Relaxed structures: P213 RuSi(110) on Amm2 BaTiO3(010)

2 cells of RuSi(110) on 3 of BaTiO3(010), with [1-10] along [10-1]; the film is strained by +4.7% and +3.5% in the plane and −2.9% along its normal. The learned potential PET-MAD placed the film on the substrate, for up to three pairs of terminations. DFT then relaxed up to 6 Å on each side of the interface, with the rest of the substrate held and the rest of the film rigid, and the same atoms of each slab alone.

The interface (21 Ba, 63 O, 56 Ru, 56 Si and 21 Ti atoms), relaxed in r2SCAN+rVV10:
217
Lattice="3.9716 5.6833 0 -7.9432 5.6833 0 0 0 56" pbc="T T F"
O -5.959 7.101 6.65
O -1.988 7.101 6.65
O 1.984 7.101 6.65
Ba 0.003 0.006 7.71
Ba -3.968 5.689 7.71
Ba 0.003 5.689 7.71
O -3.977 3.015 7.807
O -0.005 3.015 7.807
O -3.977 8.698 7.807
Ti -1.976 2.628 7.893
Ti -5.948 8.311 7.893
Ti -1.976 8.311 7.893
O -5.961 4.432 9.194
O -1.989 4.432 9.194
O 1.982 4.432 9.194
O -1.985 1.513 9.313
O -5.957 7.196 9.313
O -1.985 7.196 9.313
O -0.003 0.065 10.643
Ti -5.951 5.599 10.639
Ti -1.98 5.599 10.639
Ti 1.992 5.599 10.639
O -3.975 5.748 10.643
O -0.003 5.748 10.643
Ba -3.969 2.854 10.693
Ba 0.003 2.854 10.693
Ba -3.969 8.537 10.693
O -1.986 1.513 12.103
O -5.957 4.354 12.057
O -1.986 4.354 12.057
O 1.986 4.354 12.057
O -5.957 7.196 12.103
O -1.986 7.196 12.103
Ba 0 0.007 13.497
Ti -1.986 2.783 13.497
O -3.972 2.919 13.497
O 0 2.919 13.497
Ba -3.972 5.691 13.497
Ba 0 5.691 13.497
Ti -5.957 8.466 13.497
Ti -1.986 8.466 13.497
O -3.972 8.603 13.497
O -1.986 1.513 14.891
O -5.957 4.354 14.937
O -1.986 4.354 14.937
O 1.986 4.354 14.937
O -5.957 7.196 14.891
O -1.986 7.196 14.891
O 0 0.078 16.331
Ba -3.972 2.849 16.331
Ba 0 2.849 16.331
Ti -5.957 5.625 16.331
Ti -1.986 5.625 16.331
Ti 1.986 5.625 16.331
O -3.972 5.761 16.331
O 0 5.761 16.331
Ba -3.972 8.532 16.331
O -5.957 4.354 17.725
O -1.986 4.354 17.725
O 1.986 4.354 17.725
O -1.986 1.513 17.771
O -5.957 7.196 17.771
O -1.986 7.196 17.771
Ba 0 0.007 19.165
Ti -1.986 2.783 19.165
O -3.972 2.919 19.165
O 0 2.919 19.165
Ba -3.972 5.691 19.165
Ba 0 5.691 19.165
Ti -5.957 8.466 19.165
Ti -1.986 8.466 19.165
O -3.972 8.603 19.165
O -1.988 1.527 20.578
O -5.954 7.174 20.564
O -1.986 7.171 20.579
O -5.955 4.345 20.663
O -1.976 4.355 20.65
O 1.983 4.353 20.663
Ba -3.965 2.895 21.948
O 0.013 0.096 22.006
Ba 0.017 2.884 21.954
Ti 1.96 5.643 22.04
Ti -6.034 5.687 22.007
O -3.942 5.744 22.047
Ti -2.018 5.681 21.959
O 0.013 5.778 22.049
Ba -3.996 8.582 21.965
O -5.939 7.239 23.335
O -1.987 1.565 23.434
O -1.991 7.248 23.36
O -6.017 4.433 23.535
O -1.984 4.464 23.542
O 2.003 4.487 23.517
Ti -1.855 2.878 24.649
Ti -1.984 8.497 24.624
O 0.015 3.017 24.709
Ti -5.92 8.43 24.743
O -4.077 2.993 24.812
O -3.986 8.699 24.772
Ba -4.021 5.68 24.885
Ba 0.021 5.873 24.97
Ba 3.898 5.683 25.325
O -5.946 7.104 25.968
O -2.138 7.153 26.078
O -1.878 1.863 26.22
Si -2.988 7.518 27.444
Si 1.113 4.182 27.515
Si -1.569 2.378 27.816
Ru -5.317 7.811 27.857
Ru -1.235 4.73 28.128
Si -5.389 5.38 28.291
Ru 0.174 0.713 28.811
Ru -3.74 3.529 28.759
Ru 1.201 6.202 28.881
Ru -2.778 9.266 28.861
Si -0.964 7.152 29.329
Si 2.941 4.359 29.434
Ru -3.282 6.346 29.459
Ru 0.693 3.408 29.633
Si -5.946 7.187 30.13
Si -2.08 4.313 30.213
Si -1.073 1.473 30.6
Si -5.023 4.286 30.611
Si -3.301 8.142 31.142
Si 0.668 5.288 31.172
Ru 0.587 7.726 31.206
Ru -3.363 10.588 31.253
Ru -0.857 3.465 32.02
Ru 2.116 3.451 32.014
Ru -4.811 6.316 31.987
Ru -1.873 6.293 31.963
Si 0.912 1.427 32.803
Si -3.06 4.269 32.803
Ru 2.597 6.297 32.78
Ru -1.374 9.139 32.78
Si -0.088 7.122 33.379
Si -4.06 9.964 33.379
Si 0.949 4.338 33.841
Si -3.023 7.179 33.841
Si -1.362 2.432 34.413
Ru -1.368 4.878 34.435
Si -5.333 5.273 34.413
Ru -5.34 7.72 34.435
Ru 0.111 0.6 35.203
Ru -3.861 3.442 35.203
Ru 1.127 6.316 35.245
Ru -2.845 9.157 35.245
Ru 0.612 3.455 36.01
Si 2.897 4.269 36.032
Ru -3.36 6.297 36.01
Si -1.074 7.111 36.032
Si -2.074 4.281 36.609
Si -6.046 7.122 36.609
Si -1.037 1.496 37.07
Si -5.008 4.338 37.07
Si 0.624 5.273 37.642
Si -3.348 8.115 37.642
Ru 0.618 7.72 37.664
Ru -3.354 10.562 37.664
Ru 2.097 3.442 38.432
Ru -1.875 6.283 38.432
Ru -0.859 3.474 38.474
Ru -4.831 6.316 38.474
Ru 2.597 6.297 39.239
Ru -1.374 9.139 39.239
Si 0.912 1.427 39.261
Si -3.06 4.269 39.261
Si -0.088 7.122 39.838
Si -4.06 9.964 39.838
Si 0.949 4.338 40.299
Si -3.023 7.179 40.299
Si -1.362 2.432 40.871
Ru -1.368 4.878 40.893
Si -5.333 5.273 40.871
Ru -5.34 7.72 40.893
Ru 0.111 0.6 41.661
Ru -3.861 3.442 41.661
Ru 1.127 6.316 41.703
Ru -2.845 9.157 41.703
Ru 0.612 3.455 42.468
Si 2.897 4.269 42.49
Ru -3.36 6.297 42.468
Si -1.074 7.111 42.49
Si -2.074 4.281 43.067
Si -6.046 7.122 43.067
Si -1.037 1.496 43.529
Si -5.008 4.338 43.529
Si 0.624 5.273 44.1
Ru 0.618 7.72 44.123
Si -3.348 8.115 44.1
Ru -3.354 10.562 44.123
Ru 2.101 3.435 44.864
Ru -0.863 3.456 44.918
Ru -4.835 6.297 44.918
Ru -1.871 6.276 44.864
Si 0.909 1.34 45.728
Si -3.063 4.182 45.728
Ru 2.583 6.303 45.697
Ru -1.389 9.145 45.697
Si -0.022 7.119 46.294
Si -3.993 9.96 46.294
Si 0.869 4.198 46.722
Si -3.103 7.04 46.722
Ru -1.36 4.935 47.276
Ru -5.331 7.777 47.276
Si -1.398 2.295 47.546
Si -5.369 5.137 47.546
Ru 0.208 0.449 48.033
Ru -3.764 3.29 48.033
Ru 1.1 6.114 48.137
Ru -2.871 8.956 48.137
Si 2.752 4.23 48.648
Si -1.22 7.072 48.648
Ru 0.43 3.312 48.84
Ru -3.542 6.154 48.84
Si -1.972 4.208 49.377
Si -5.943 7.05 49.377

The strained slab of P213 RuSi(110) alone (56 Ru and 56 Si atoms), relaxed in r2SCAN+rVV10:
112
Lattice="3.9716 5.6833 0 -7.9432 5.6833 0 0 0 35.84" pbc="T T F"
Si -3.172 7.389 6.93
Si 1.041 4.25 6.981
Ru -5.379 7.856 7.52
Si -1.415 2.468 7.571
Ru -1.278 4.812 7.561
Si -5.365 5.419 7.611
Ru 0.214 0.695 8.255
Ru -3.728 3.556 8.261
Ru 1.237 6.269 8.316
Ru -2.7 9.209 8.309
Si -0.987 7.181 8.738
Si 2.968 4.337 8.834
Ru -3.293 6.334 9.002
Ru 0.634 3.47 9.126
Si -2.01 4.361 9.675
Si -6.009 7.205 9.666
Si -1.056 1.478 10.069
Si -5.024 4.317 10.069
Si -3.286 8.151 10.617
Si 0.665 5.313 10.659
Ru 0.593 7.725 10.667
Ru -3.378 10.579 10.679
Ru -0.872 3.472 11.515
Ru 2.103 3.46 11.487
Ru -4.818 6.326 11.474
Ru -1.863 6.3 11.46
Si 0.907 1.44 12.274
Si -3.065 4.281 12.274
Ru 2.592 6.309 12.251
Ru -1.379 9.151 12.251
Si -0.093 7.135 12.851
Si -4.065 9.976 12.851
Si 0.944 4.35 13.312
Si -3.028 7.191 13.312
Si -1.367 2.444 13.884
Ru -1.373 4.891 13.906
Si -5.338 5.285 13.884
Ru -5.345 7.732 13.906
Ru 0.106 0.613 14.674
Ru -3.866 3.454 14.674
Ru 1.122 6.328 14.716
Ru -2.85 9.169 14.716
Ru 0.607 3.468 15.481
Si 2.893 4.281 15.503
Ru -3.365 6.309 15.481
Si -1.079 7.123 15.503
Si -2.079 4.293 16.08
Si -6.051 7.135 16.08
Si -1.042 1.508 16.541
Si -5.013 4.35 16.541
Si 0.619 5.285 17.113
Ru 0.613 7.732 17.135
Si -3.353 8.127 17.113
Ru -3.359 10.574 17.135
Ru -0.864 3.486 17.945
Ru 2.092 3.454 17.903
Ru -4.836 6.328 17.945
Ru -1.88 6.296 17.903
Si 0.907 1.44 18.732
Si -3.065 4.281 18.732
Ru 2.592 6.309 18.71
Ru -1.379 9.151 18.71
Si -0.093 7.135 19.309
Si -4.065 9.976 19.309
Si 0.944 4.35 19.771
Si -3.028 7.191 19.771
Si -1.367 2.444 20.342
Si -5.338 5.285 20.342
Ru -1.373 4.891 20.364
Ru -5.345 7.732 20.364
Ru 0.106 0.613 21.133
Ru -3.866 3.454 21.133
Ru 1.122 6.328 21.174
Ru -2.85 9.169 21.174
Ru 0.607 3.468 21.939
Ru -3.365 6.309 21.939
Si 2.893 4.281 21.961
Si -1.079 7.123 21.961
Si -2.079 4.293 22.538
Si -6.051 7.135 22.538
Si -1.042 1.508 23
Si -5.013 4.35 23
Si 0.619 5.285 23.571
Ru 0.613 7.732 23.594
Si -3.353 8.127 23.571
Ru -3.359 10.574 23.594
Ru 2.096 3.447 24.335
Ru -1.876 6.289 24.335
Ru -0.868 3.468 24.389
Ru -4.84 6.31 24.389
Si 0.904 1.353 25.199
Si -3.068 4.194 25.199
Ru 2.578 6.315 25.169
Ru -1.394 9.157 25.169
Si -0.027 7.131 25.766
Si -3.998 9.973 25.766
Si 0.864 4.211 26.193
Si -3.108 7.052 26.193
Ru -1.365 4.948 26.747
Ru -5.336 7.789 26.747
Si -1.403 2.308 27.017
Si -5.374 5.149 27.017
Ru 0.203 0.461 27.504
Ru -3.769 3.303 27.504
Ru 1.095 6.126 27.608
Ru -2.876 8.968 27.608
Si 2.747 4.242 28.119
Si -1.225 7.084 28.119
Ru 0.425 3.324 28.311
Ru -3.547 6.166 28.311
Si -1.977 4.221 28.848
Si -5.948 7.063 28.848
